Relaxed crystal structures

DyTiSi (P4/nmm), no spin, relaxed in r2SCAN:
{"group": "P4/nmm", "origin": 2, "cell": {"a": 4.037, "c": 7.525}, "sites": [["Dy", "2c", 0.25, 0.25, 0.3443], ["Ti", "2a", 0.75, 0.25, 0], ["Si", "2c", 0.25, 0.25, 0.7633]]}

TiAlSi (Cmcm), relaxed in r2SCAN:
{"group": "Cmcm", "cell": {"a": 3.724, "b": 13.15, "c": 3.644}, "sites": [["Ti", "4c", 0, 0.0874, 0.25], ["Al", "4c", 0, 0.7499, 0.25], ["Si", "4c", 0, 0.4312, 0.25]]}

Hf4CuSi4 (C2/m), relaxed in r2SCAN:
{"group": "C2/m", "cell": {"a": 9.683, "b": 3.735, "c": 8.621, "beta": 109.67}, "sites": [["Hf", "4i", 0.1083, 0, 0.3799], ["Hf", "4i", 0.2456, 0, 0.8422], ["Cu", "2a", 0, 0, 0], ["Si", "4i", 0.3859, 0, 0.3865], ["Si", "4i", 0.4627, 0, 0.1487]]}

YGeSi (Cmcm), relaxed in r2SCAN:
{"group": "Cmcm", "cell": {"a": 3.943, "b": 16.675, "c": 3.814}, "sites": [["Y", "4c", 0, 0.1053, 0.25], ["Ge", "4c", 0, 0.7453, 0.25], ["Si", "4c", 0, 0.4584, 0.25]]}

YSi2 (Cmcm), relaxed in r2SCAN:
{"group": "Cmcm", "cell": {"a": 3.823, "b": 16.859, "c": 3.766}, "sites": [["Y", "4c", 0, 0.1086, 0.25], ["Si", "4c", 0, 0.7471, 0.25], ["Si", "4c", 0, 0.4595, 0.25]]}
